Relaxed structures: Pnma YScO3(100) on P-43m Cu3NbS4(110)

1 cell of YScO3(100) on 1 of Cu3NbS4(110), with [001] along [001]; the film is strained by +0.6% and −2.3% in the plane and +0.8% along its normal. The learned potential PET-MAD placed the film on the substrate, for up to three pairs of terminations. DFT then relaxed up to 6 Å on each side of the interface, with the rest of the substrate held and the rest of the film rigid, and the same atoms of each slab alone.

The interface (15 Cu, 5 Nb, 42 O, 20 S, 14 Sc and 14 Y atoms), relaxed in r2SCAN+rVV10:
110
Lattice="5.4478 0 0 0 7.7043 0 0 0 53.76" pbc="T T F"
S 4.175 4.192 7.296
Cu 2.966 5.982 7.735
Nb 2.737 3.847 9.118
S 1.358 2.036 9.186
Cu 0.012 3.936 9.22
S 1.399 5.806 9.292
S 4.035 3.815 11.038
Cu 2.665 1.929 11.088
Cu 2.767 5.737 11.145
S 4.059 0.001 11.155
Cu 0 0 13.038
Nb 2.724 0 13.038
S 1.389 1.887 13.038
S 1.389 5.817 13.038
S 4.059 0 14.925
Cu 2.724 1.926 14.964
S 4.059 3.852 15.002
Cu 2.724 5.778 14.964
S 1.389 1.965 16.89
Cu 0 3.852 16.89
Nb 2.724 3.852 16.89
S 1.389 5.74 16.89
Cu 2.724 1.926 18.816
S 4.059 3.852 18.777
Cu 2.724 5.778 18.816
S 4.059 0 18.855
Cu 0 0 20.742
Nb 2.724 0 20.742
S 1.389 1.887 20.742
S 1.389 5.817 20.742
S 4.057 0.009 22.629
Cu 2.739 1.989 22.65
S 3.976 3.893 22.74
Cu 2.68 5.769 22.693
Cu 0.029 3.793 24.432
S 1.409 1.935 24.478
S 1.327 5.739 24.511
Nb 2.713 3.833 24.739
Cu 1.444 7.58 25.678
S 4.302 3.16 26.281
O 1.572 0.36 27.494
O 1.614 4.602 27.531
O 4.152 6.366 28.053
Y 0.832 2.545 28.183
Sc 3.398 4.51 28.429
Sc 3.392 0.48 28.503
Y 0.754 6.292 28.714
O 2.87 2.477 28.808
O 5.122 1.086 29.519
O 5.148 3.943 29.538
O 2.444 0.029 30.191
O 2.489 4.898 30.236
Y 3.602 2.536 30.924
O 0.043 6.349 30.93
Sc 0.739 0.563 31.276
Sc 0.762 4.436 31.292
O 1.458 2.493 31.584
Y 3.404 6.343 31.684
O 4.515 1.069 32.389
O 4.531 3.941 32.41
O 1.789 0.078 33.069
O 1.789 4.925 33.068
Y 0.689 2.501 33.789
O 4.204 6.353 33.828
Sc 3.496 0.576 34.162
Sc 3.495 4.426 34.162
O 2.786 2.501 34.497
Y 0.853 6.354 34.535
O 5.2 1.074 35.258
O 5.201 3.929 35.258
O 2.476 0.078 35.947
O 2.479 4.923 35.948
Y 3.577 2.502 36.669
O 0.062 6.353 36.707
Sc 0.771 0.575 37.042
Sc 0.771 4.427 37.041
O 1.48 2.501 37.376
Y 3.413 6.353 37.414
O 4.514 1.074 38.136
O 4.513 3.929 38.137
O 1.789 0.078 38.826
O 1.789 4.925 38.826
Y 0.689 2.501 39.547
O 4.204 6.353 39.586
Sc 3.496 0.576 39.92
Sc 3.495 4.426 39.92
O 2.786 2.501 40.255
Y 0.853 6.354 40.293
O 5.2 1.074 41.015
O 5.201 3.929 41.016
O 2.461 0.068 41.662
O 2.462 4.934 41.663
Y 3.593 2.502 42.395
O 0.087 6.354 42.538
Sc 0.809 0.593 42.797
Sc 0.809 4.41 42.797
O 1.509 2.502 43.165
Y 3.365 6.353 43.18
O 4.516 1.058 43.836
O 4.515 3.946 43.834
O 1.906 0.068 44.507
O 1.907 4.935 44.507
Y 0.851 2.503 45.434
O 4.01 6.355 45.44
Sc 3.671 0.696 45.599
Sc 3.673 4.309 45.599
Y 0.687 6.354 45.8
O 2.896 2.503 46.068
O 0.032 0.72 46.47
O 0.032 4.283 46.47

The strained slab of Pnma YScO3(100) alone (42 O, 14 Sc and 14 Y atoms), relaxed in r2SCAN+rVV10:
70
Lattice="5.4478 0 0 0 7.7043 0 0 0 32" pbc="T T F"
O 1.504 0.457 6.573
O 1.504 4.604 6.578
O 4.087 6.381 6.973
Y 0.848 2.529 7.233
Sc 3.309 0.48 7.439
Sc 3.31 4.577 7.441
O 2.981 2.529 7.585
Y 0.682 6.385 7.618
O 5.071 1.103 8.528
O 5.071 3.95 8.53
O 2.458 0.116 9.202
O 2.464 4.932 9.208
Y 3.608 2.53 9.855
O 0.017 6.379 9.88
Sc 0.719 0.584 10.245
Sc 0.72 4.471 10.245
O 1.441 2.527 10.489
Y 3.382 6.38 10.653
O 4.51 1.106 11.373
O 4.512 3.947 11.375
O 1.771 0.104 12.029
O 1.772 4.951 12.028
Y 0.672 2.528 12.749
O 4.186 6.379 12.788
Sc 3.478 0.602 13.122
Sc 3.478 4.453 13.123
O 2.769 2.527 13.457
Y 0.836 6.38 13.495
O 5.183 1.1 14.218
O 5.184 3.955 14.218
O 2.458 0.104 14.907
O 2.462 4.949 14.909
Y 3.559 2.528 15.629
O 0.045 6.379 15.667
Sc 0.753 0.601 16.002
Sc 0.754 4.454 16.001
O 1.463 2.527 16.336
Y 3.395 6.38 16.375
O 4.496 1.1 17.097
O 4.496 3.955 17.097
O 1.771 0.104 17.787
O 1.772 4.951 17.786
Y 0.672 2.528 18.507
O 4.186 6.379 18.546
Sc 3.478 0.602 18.88
Sc 3.478 4.453 18.88
O 2.769 2.527 19.215
Y 0.836 6.38 19.253
O 5.183 1.1 19.976
O 5.184 3.955 19.976
O 2.443 0.094 20.622
O 2.445 4.96 20.623
Y 3.575 2.529 21.355
O 0.069 6.381 21.498
Sc 0.791 0.619 21.758
Sc 0.791 4.436 21.757
O 1.491 2.528 22.125
Y 3.347 6.38 22.141
O 4.499 1.085 22.796
O 4.497 3.972 22.794
O 1.889 0.095 23.467
O 1.889 4.961 23.467
Y 0.833 2.529 24.394
O 3.993 6.381 24.4
Sc 3.654 0.722 24.559
Sc 3.655 4.335 24.56
Y 0.669 6.38 24.76
O 2.879 2.529 25.028
O 0.015 0.747 25.43
O 0.015 4.309 25.43
